Relaxed structures: PtNiC6N6

One point defect at a time was put into PtNiC6N6: N vacancy; C-on-N antisite. The perfect cell has 28 atoms. Its lattice was held, and the atoms relaxed.

PtNiC6N6 (Fm-3m), spin-polarized, relaxed in r2SCAN (VASP):
{"group": "Fm-3m", "cell": {"a": 10.404}, "sites": [["C", "24e", 0, 0, 0.3069], ["N", "24e", 0, 0, 0.1959], ["Ni", "4a", 0, 0, 0], ["Pt", "4b", 0, 0, 0.5]]}

PtNiC6N6 (Fm-3m), spin-polarized, relaxed in PBEsol (VASP):
{"group": "Fm-3m", "cell": {"a": 10.325}, "sites": [["C", "24e", 0, 0, 0.3063], ["N", "24e", 0, 0, 0.1938], ["Ni", "4a", 0, 0, 0], ["Pt", "4b", 0, 0, 0.5]]}

A neutral N vacancy in PtNiC6N6 (Fm-3m), 28-atom cell, spin-polarized, relaxed in PBEsol (VASP):
27
Lattice="5.1623 0 5.1623 5.1623 0 -5.1623 0 10.3246 0" pbc="T T T"
N 5.182 0 -3.161
C 5.115 5.162 -3.152
C 5.183 0 -2
N 5.219 5.162 -1.993
Ni 0.014 0 0
N 2.02 0 0
C 3.182 0 0
Pt 5.186 0 0
C 7.182 0 0
N 8.343 0 0
C 5.213 2.012 0
N 10.294 2 0
N 5.259 3.175 0
C 10.223 3.16 0
C 2.011 5.162 0
N 3.177 5.162 0
Ni 5.128 5.162 0
C 8.209 5.162 0
Pt 10.2 5.162 0
N 5.259 7.15 0
C 10.223 7.165 0
C 5.213 8.313 0
N 10.294 8.325 0
C 5.183 0 2
N 5.219 5.162 1.993
N 5.182 0 3.161
C 5.115 5.162 3.152

A neutral C-on-N antisite in PtNiC6N6 (Fm-3m), 28-atom cell, spin-polarized, relaxed in r2SCAN (VASP):
28
Lattice="5.202 0 5.202 5.202 0 -5.202 0 10.4041 0" pbc="T T T"
N 5.213 0 -3.164
C 5.182 5.202 -3.177
C 5.214 0 -2.009
N 5.214 5.202 -2.019
Ni 0.006 0 0
N 2.048 0 0
C 3.204 0 0
Pt 5.215 0 0
C 7.222 0 0
N 8.377 0 0
C 5.224 2.025 0
N 10.396 2.04 0
N 5.23 3.183 0
C 10.372 3.196 0
C 2.055 5.202 0
N 3.216 5.202 0
Ni 5.217 5.202 0
C 7.107 5.202 0
C 8.328 5.202 0
Pt 10.381 5.202 0
N 5.23 7.221 0
C 10.372 7.208 0
C 5.224 8.379 0
N 10.396 8.364 0
C 5.214 0 2.009
N 5.214 5.202 2.019
N 5.213 0 3.164
C 5.182 5.202 3.177

A neutral C-on-N antisite in PtNiC6N6 (Fm-3m), 28-atom cell, spin-polarized, relaxed in PBEsol (VASP):
28
Lattice="5.1623 0 5.1623 5.1623 0 -5.1623 0 10.3246 0" pbc="T T T"
N 5.175 0 -3.162
C 5.141 5.162 -3.149
C 5.176 0 -2.001
N 5.175 5.162 -1.985
Ni 0.008 0 0
N 2.013 0 0
C 3.174 0 0
Pt 5.177 0 0
C 7.176 0 0
N 8.337 0 0
C 5.187 2.015 0
N 10.317 2.003 0
N 5.195 3.178 0
C 10.292 3.165 0
C 2.035 5.162 0
N 3.202 5.162 0
Ni 5.16 5.162 0
C 7.032 5.162 0
C 8.259 5.162 0
Pt 10.303 5.162 0
N 5.195 7.147 0
C 10.292 7.159 0
C 5.187 8.31 0
N 10.317 8.321 0
C 5.176 0 2.001
N 5.175 5.162 1.985
C 5.141 5.162 3.149
N 5.175 0 3.162
